Relaxed structures from a DFT study of EtNH2 adsorbed on hydroxylated monoclinic HfO2(-111), with 2.3 terminal OH and 2.3 bridging OH per nm²

They can include metastable forms and reference structures, such as a clean host or a free molecule. Learned potentials proposed many of the starting structures, and made any amorphous part.

A slab (C2H19Hf36NO78), relaxed in r2SCAN+rVV10 with the first 45 atoms held:
136
Lattice="11.8704 0 0 -4.9449 11.0328 0 0 0 32" pbc="T T F"
H 5.751 0.775 5.004
H 0.148 4.439 5
H 6.411 8.122 5.001
O 6.536 0.742 5.556
O 0.933 4.409 5.553
O 7.196 8.091 5.554
H 7.313 2.317 5.789
H 1.708 5.995 5.787
H -3.897 9.674 5.787
O 7.827 3.063 6.194
O 2.221 6.74 6.193
O -3.384 10.418 6.194
O 10.59 0.437 6.717
O 4.985 4.115 6.717
O -0.62 7.793 6.717
O 4.18 0.523 6.891
O -1.425 4.201 6.891
O 4.84 7.878 6.891
O 1.743 1.992 7.309
Hf 9.5 2.307 7.263
O 8.008 5.67 7.308
Hf 3.895 5.984 7.263
O 2.403 9.348 7.307
Hf -1.71 9.662 7.263
Hf 6.26 0.164 7.485
O 8.253 0.694 7.528
Hf 3.756 2.563 7.468
Hf 0.655 3.841 7.484
O 2.648 4.372 7.528
Hf -1.849 6.241 7.467
Hf 6.92 7.519 7.484
O -2.957 8.05 7.527
Hf 4.416 9.918 7.467
Hf 0.508 0.409 7.787
Hf 6.774 4.087 7.787
Hf 1.168 7.764 7.787
O 5.817 2.115 8.188
O 0.213 5.793 8.187
O 6.478 9.47 8.187
O -0.555 2.245 8.378
O 5.71 5.923 8.378
O 0.104 9.6 8.378
O 8.502 3.201 8.729
O 2.897 6.879 8.728
O -2.708 10.556 8.728
O 3.699 2.769 9.434
O -1.909 6.45 9.439
O 4.362 10.12 9.434
O 6.613 0.148 9.782
O 1.006 3.829 9.792
O 7.282 7.503 9.798
O 0.206 0.296 9.941
O 6.471 3.979 9.94
O 0.866 7.656 9.941
Hf 5.491 1.976 10.294
Hf -0.132 5.668 10.32
Hf 6.159 9.328 10.297
Hf -0.267 2.28 10.541
Hf 6.003 5.959 10.546
Hf 0.392 9.632 10.545
O 4.222 0.415 10.61
O -1.386 4.086 10.614
O 4.886 7.77 10.611
O 9.625 1.679 10.675
O 4.021 5.36 10.676
Hf 2.909 7.175 10.746
O -1.581 9.038 10.69
Hf -2.699 10.848 10.75
Hf 8.509 3.493 10.752
Hf 8.362 0.118 10.98
Hf 2.754 3.797 10.979
Hf -2.824 7.459 11.021
O 1.77 1.797 11.35
O 8.033 5.47 11.367
O 2.431 9.152 11.351
O 7.23 1.946 11.502
O 1.635 5.631 11.511
O -3.969 9.302 11.521
O 4.547 3.004 11.849
O 5.21 10.358 11.848
O -1.064 6.657 11.879
O -0.276 2.541 12.573
O 5.98 6.216 12.579
O 0.39 9.92 12.572
O 8.793 3.505 12.91
O 3.215 7.209 12.91
O -2.413 10.9 12.916
O 2.418 3.662 13.084
O -3.178 7.332 13.132
O 3.088 11.02 13.083
Hf 1.469 1.688 13.503
Hf 7.728 5.349 13.511
Hf 2.132 9.042 13.497
O 6.25 8.751 13.749
O 5.595 1.401 13.756
Hf 7.587 1.925 13.806
Hf 4.491 3.216 13.809
O -0.01 5.069 13.787
Hf 1.981 5.619 13.764
Hf -3.626 9.297 13.799
Hf 5.15 10.569 13.81
Hf -1.136 6.89 13.94
O 0.913 7.464 13.934
O 0.236 0.106 13.999
Hf -1.269 3.466 14.028
O 6.501 3.773 14.014
Hf 5.005 7.15 14.037
Hf -0.607 10.836 14.026
O 9.663 1.569 14.416
O 4.043 5.248 14.407
O -1.566 8.975 14.415
O 3.257 1.675 14.576
O 9.491 5.28 14.577
O 3.916 9.022 14.578
O 0.414 2.712 15.11
O 6.676 6.39 15.11
O 1.058 10.052 15.112
H 0.928 3.453 15.504
H 7.19 7.139 15.504
H 1.579 10.8 15.507
O 7.31 1.321 15.735
O 7.946 8.733 15.742
O 1.713 5.127 15.757
H 2.544 5.072 16.238
N -0.536 6.888 16.213
H 8.114 1.272 16.259
H 0.322 6.321 16.252
H -3.13 8.758 16.282
H -0.243 7.853 16.363
H -1.643 5.39 17.13
H -2.403 6.957 17.174
C -1.442 6.45 17.291
C -0.869 6.688 18.677
H 0.079 6.16 18.799
H -0.688 7.752 18.849
H -1.556 6.335 19.448

A slab (C2H19Hf36NO78), relaxed in r2SCAN+rVV10 with the first 45 atoms held:
136
Lattice="11.8704 0 0 -4.9449 11.0328 0 0 0 32" pbc="T T F"
H 5.751 0.775 5.004
H 0.148 4.439 5
H 6.411 8.122 5.001
O 6.536 0.742 5.556
O 0.933 4.409 5.553
O 7.196 8.091 5.554
H 7.313 2.317 5.789
H 1.708 5.995 5.787
H -3.897 9.674 5.787
O 7.827 3.063 6.194
O 2.221 6.74 6.193
O -3.384 10.418 6.194
O 10.59 0.437 6.717
O 4.985 4.115 6.717
O -0.62 7.793 6.717
O 4.18 0.523 6.891
O -1.425 4.201 6.891
O 4.84 7.878 6.891
O 1.743 1.992 7.309
Hf 9.5 2.307 7.263
O 8.008 5.67 7.308
Hf 3.895 5.984 7.263
O 2.403 9.348 7.307
Hf -1.71 9.662 7.263
Hf 6.26 0.164 7.485
O 8.253 0.694 7.528
Hf 3.756 2.563 7.468
Hf 0.655 3.841 7.484
O 2.648 4.372 7.528
Hf -1.849 6.241 7.467
Hf 6.92 7.519 7.484
O -2.957 8.05 7.527
Hf 4.416 9.918 7.467
Hf 0.508 0.409 7.787
Hf 6.774 4.087 7.787
Hf 1.168 7.764 7.787
O 5.817 2.115 8.188
O 0.213 5.793 8.187
O 6.478 9.47 8.187
O -0.555 2.245 8.378
O 5.71 5.923 8.378
O 0.104 9.6 8.378
O 8.502 3.201 8.729
O 2.897 6.879 8.728
O -2.708 10.556 8.728
O 3.699 2.77 9.434
O -1.909 6.45 9.439
O 4.363 10.121 9.434
O 6.613 0.148 9.782
O 1.006 3.829 9.792
O 7.282 7.504 9.798
O 0.206 0.296 9.941
O 6.471 3.979 9.939
O 0.867 7.656 9.941
Hf 5.491 1.976 10.294
Hf -0.131 5.668 10.32
Hf 6.159 9.328 10.297
Hf -0.267 2.28 10.542
Hf 6.002 5.96 10.544
Hf 0.392 9.632 10.545
O 4.222 0.415 10.61
O -1.386 4.086 10.615
O 4.886 7.77 10.61
O 9.625 1.679 10.675
O 4.021 5.36 10.676
Hf 2.909 7.175 10.746
O -1.581 9.038 10.69
Hf -2.699 10.849 10.749
Hf 8.509 3.492 10.752
Hf 8.362 0.119 10.981
Hf 2.754 3.797 10.979
Hf -2.824 7.461 11.02
O 1.77 1.797 11.35
O 8.032 5.47 11.366
O 2.431 9.152 11.352
O 7.23 1.946 11.502
O 1.635 5.631 11.51
O -3.969 9.303 11.521
O 4.547 3.004 11.848
O 5.21 10.358 11.849
O -1.063 6.657 11.878
O -0.277 2.54 12.575
O 5.98 6.218 12.578
O 0.391 9.921 12.572
O 8.794 3.505 12.911
O 3.214 7.21 12.91
O -2.412 10.9 12.916
O 2.418 3.662 13.084
O -3.178 7.334 13.129
O 3.089 11.02 13.083
Hf 1.47 1.688 13.503
Hf 7.726 5.35 13.508
Hf 2.132 9.042 13.497
O 6.251 8.752 13.75
O 5.596 1.401 13.757
Hf 7.588 1.925 13.806
Hf 4.491 3.216 13.809
O -0.01 5.068 13.787
Hf 1.981 5.619 13.765
Hf -3.625 9.297 13.8
Hf 5.151 10.569 13.811
Hf -1.136 6.888 13.937
O 0.913 7.465 13.934
O 0.237 0.105 14
Hf -1.268 3.466 14.029
O 6.501 3.773 14.013
Hf 5.005 7.151 14.037
Hf -0.607 10.836 14.025
O 9.664 1.57 14.418
O 4.045 5.248 14.405
O -1.565 8.975 14.415
O 3.258 1.675 14.576
O 9.488 5.285 14.571
O 3.916 9.022 14.578
O 0.417 2.711 15.108
O 6.676 6.391 15.109
O 1.058 10.051 15.112
H 0.928 3.452 15.507
H 7.188 7.146 15.497
H 1.579 10.799 15.507
O 7.31 1.322 15.736
O 7.946 8.723 15.741
O 1.72 5.131 15.759
H 2.556 5.074 16.231
N -0.534 6.903 16.215
H 8.114 1.274 16.26
H 0.314 6.324 16.278
H -0.225 7.868 16.308
H -3.137 8.734 16.29
H -1.563 4.434 16.841
H -2.495 6.726 16.967
C -1.472 6.539 17.303
C -1.322 5.081 17.687
H -0.302 4.858 18.005
H -1.289 7.168 18.18
H -2.004 4.827 18.498

A slab (C2H19Hf36NO78), relaxed in r2SCAN+rVV10 with the first 45 atoms held:
136
Lattice="11.8704 0 0 -4.9449 11.0328 0 0 0 32" pbc="T T F"
H 5.751 0.775 5.004
H 0.148 4.439 5
H 6.411 8.122 5.001
O 6.536 0.742 5.556
O 0.933 4.409 5.553
O 7.196 8.091 5.554
H 7.313 2.317 5.789
H 1.708 5.995 5.787
H -3.897 9.674 5.787
O 7.827 3.063 6.194
O 2.221 6.74 6.193
O -3.384 10.418 6.194
O 10.59 0.437 6.717
O 4.985 4.115 6.717
O -0.62 7.793 6.717
O 4.18 0.523 6.891
O -1.425 4.201 6.891
O 4.84 7.878 6.891
O 1.743 1.992 7.309
Hf 9.5 2.307 7.263
O 8.008 5.67 7.308
Hf 3.895 5.984 7.263
O 2.403 9.348 7.307
Hf -1.71 9.662 7.263
Hf 6.26 0.164 7.485
O 8.253 0.694 7.528
Hf 3.756 2.563 7.468
Hf 0.655 3.841 7.484
O 2.648 4.372 7.528
Hf -1.849 6.241 7.467
Hf 6.92 7.519 7.484
O -2.957 8.05 7.527
Hf 4.416 9.918 7.467
Hf 0.508 0.409 7.787
Hf 6.774 4.087 7.787
Hf 1.168 7.764 7.787
O 5.817 2.115 8.188
O 0.213 5.793 8.187
O 6.478 9.47 8.187
O -0.555 2.245 8.378
O 5.71 5.923 8.378
O 0.104 9.6 8.378
O 8.502 3.201 8.729
O 2.897 6.879 8.728
O -2.708 10.556 8.728
O 3.699 2.77 9.434
O -1.909 6.45 9.439
O 4.362 10.12 9.434
O 6.613 0.148 9.782
O 1.006 3.829 9.792
O 7.282 7.503 9.798
O 0.206 0.296 9.941
O 6.471 3.979 9.939
O 0.867 7.656 9.941
Hf 5.491 1.976 10.294
Hf -0.132 5.668 10.32
Hf 6.16 9.328 10.297
Hf -0.267 2.279 10.541
Hf 6.003 5.959 10.545
Hf 0.392 9.632 10.545
O 4.222 0.415 10.61
O -1.386 4.086 10.614
O 4.886 7.77 10.611
O 9.625 1.679 10.675
O 4.021 5.36 10.676
Hf 2.909 7.175 10.746
O -1.581 9.038 10.69
Hf -2.699 10.848 10.75
Hf 8.509 3.492 10.752
Hf 8.362 0.118 10.98
Hf 2.754 3.797 10.979
Hf -2.824 7.46 11.021
O 1.77 1.797 11.35
O 8.033 5.469 11.367
O 2.431 9.152 11.352
O 7.23 1.946 11.502
O 1.635 5.631 11.51
O -3.969 9.302 11.521
O 4.547 3.004 11.849
O 5.21 10.357 11.848
O -1.064 6.656 11.878
O -0.276 2.54 12.573
O 5.98 6.216 12.579
O 0.39 9.921 12.572
O 8.793 3.505 12.91
O 3.215 7.209 12.91
O -2.413 10.9 12.916
O 2.418 3.662 13.084
O -3.178 7.332 13.132
O 3.088 11.02 13.083
Hf 1.469 1.687 13.502
Hf 7.728 5.349 13.51
Hf 2.132 9.042 13.497
O 5.595 1.401 13.756
Hf 7.587 1.925 13.806
Hf 4.491 3.216 13.809
O -0.01 5.069 13.786
Hf 1.981 5.619 13.764
O 6.251 8.751 13.75
Hf -3.625 9.297 13.8
Hf 5.15 10.569 13.81
Hf -1.136 6.889 13.939
O 0.913 7.464 13.934
O 0.236 0.106 13.999
Hf -1.269 3.466 14.027
O 6.501 3.773 14.014
Hf 5.005 7.15 14.037
Hf -0.607 10.835 14.026
O 9.663 1.569 14.416
O 4.043 5.248 14.407
O -1.566 8.975 14.416
O 3.257 1.675 14.576
O 9.491 5.279 14.576
O 3.916 9.021 14.578
O 0.414 2.712 15.109
O 6.676 6.39 15.11
O 1.059 10.053 15.111
H 0.928 3.454 15.503
H 7.19 7.141 15.503
H 1.58 10.802 15.506
O 7.31 1.321 15.735
O 7.947 8.733 15.742
O 1.712 5.127 15.758
H 2.544 5.072 16.238
N -0.539 6.884 16.211
H 8.114 1.271 16.259
H 0.32 6.319 16.251
H -3.129 8.757 16.282
H -0.251 7.849 16.365
H -1.631 5.377 17.133
H -2.424 6.927 17.137
C -1.455 6.443 17.28
C -0.912 6.715 18.671
H 0.043 6.206 18.819
H -0.752 7.784 18.828
H -1.607 6.364 19.435

A slab (C2H19Hf36NO78), relaxed in r2SCAN+rVV10 with the first 45 atoms held:
136
Lattice="11.8704 0 0 -4.9449 11.0328 0 0 0 32" pbc="T T F"
H 5.751 0.775 5.004
H 0.148 4.439 5
H 6.411 8.122 5.001
O 6.536 0.742 5.556
O 0.933 4.409 5.553
O 7.196 8.091 5.554
H 7.313 2.317 5.789
H 1.708 5.995 5.787
H -3.897 9.674 5.787
O 7.827 3.063 6.194
O 2.221 6.74 6.193
O -3.384 10.418 6.194
O 10.59 0.437 6.717
O 4.985 4.115 6.717
O -0.62 7.793 6.717
O 4.18 0.523 6.891
O -1.425 4.201 6.891
O 4.84 7.878 6.891
O 1.743 1.992 7.309
Hf 9.5 2.307 7.263
O 8.008 5.67 7.308
Hf 3.895 5.984 7.263
O 2.403 9.348 7.307
Hf -1.71 9.662 7.263
Hf 6.26 0.164 7.485
O 8.253 0.694 7.528
Hf 3.756 2.563 7.468
Hf 0.655 3.841 7.484
O 2.648 4.372 7.528
Hf -1.849 6.241 7.467
Hf 6.92 7.519 7.484
O -2.957 8.05 7.527
Hf 4.416 9.918 7.467
Hf 0.508 0.409 7.787
Hf 6.774 4.087 7.787
Hf 1.168 7.764 7.787
O 5.817 2.115 8.188
O 0.213 5.793 8.187
O 6.478 9.47 8.187
O -0.555 2.245 8.378
O 5.71 5.923 8.378
O 0.104 9.6 8.378
O 8.502 3.201 8.729
O 2.897 6.879 8.728
O -2.708 10.556 8.728
O 3.699 2.769 9.434
O -1.909 6.45 9.439
O 4.362 10.12 9.434
O 6.613 0.147 9.782
O 1.006 3.829 9.792
O 7.282 7.504 9.798
O 0.206 0.296 9.941
O 6.471 3.979 9.939
O 0.867 7.656 9.941
Hf 5.491 1.976 10.294
Hf -0.132 5.668 10.32
Hf 6.159 9.328 10.297
Hf -0.267 2.279 10.542
Hf 6.002 5.959 10.544
Hf 0.392 9.632 10.545
O 4.222 0.415 10.61
O -1.386 4.086 10.615
O 4.886 7.77 10.61
O 9.625 1.679 10.675
O 4.021 5.36 10.676
Hf 2.909 7.175 10.746
O -1.581 9.038 10.69
Hf -2.699 10.849 10.75
Hf 8.509 3.492 10.752
Hf 8.362 0.118 10.981
Hf 2.754 3.797 10.979
Hf -2.824 7.46 11.02
O 1.769 1.797 11.35
O 8.032 5.469 11.366
O 2.431 9.152 11.352
O 7.23 1.945 11.502
O 1.635 5.63 11.51
O -3.969 9.302 11.52
O 4.547 3.004 11.848
O 5.21 10.358 11.849
O -1.063 6.657 11.878
O -0.278 2.539 12.575
O 5.979 6.218 12.577
O 0.39 9.92 12.572
O 8.794 3.504 12.91
O 3.214 7.209 12.91
O -2.412 10.899 12.916
O 2.418 3.661 13.084
O -3.179 7.334 13.129
O 3.089 11.02 13.083
Hf 1.469 1.687 13.503
Hf 7.725 5.349 13.507
Hf 2.131 9.042 13.497
O 5.595 1.4 13.756
Hf 7.587 1.925 13.806
Hf 4.491 3.216 13.809
O -0.01 5.067 13.787
Hf 1.981 5.618 13.765
O 6.25 8.752 13.75
Hf -3.625 9.296 13.8
Hf 5.151 10.569 13.811
Hf -1.136 6.887 13.938
O 0.912 7.464 13.936
O 0.237 0.105 14
Hf -1.269 3.465 14.03
O 6.501 3.772 14.013
Hf 5.004 7.15 14.037
Hf -0.607 10.835 14.026
O 9.663 1.569 14.419
O 4.045 5.248 14.404
O -1.566 8.974 14.416
O 3.258 1.674 14.576
O 9.487 5.285 14.569
O 3.916 9.021 14.578
O 0.417 2.71 15.108
O 6.675 6.39 15.108
O 1.058 10.051 15.113
H 0.928 3.451 15.507
H 7.188 7.145 15.497
H 1.579 10.8 15.507
O 7.309 1.321 15.736
O 7.946 8.722 15.741
O 1.722 5.129 15.759
H 2.559 5.073 16.229
N -0.532 6.901 16.216
H 8.113 1.273 16.261
H 0.317 6.324 16.278
H -0.226 7.867 16.307
H -3.135 8.733 16.287
H -1.631 4.443 16.823
H -2.485 6.753 16.997
C -1.46 6.536 17.313
C -1.338 5.068 17.668
H -0.314 4.812 17.946
H -1.249 7.145 18.198
H -1.998 4.821 18.5
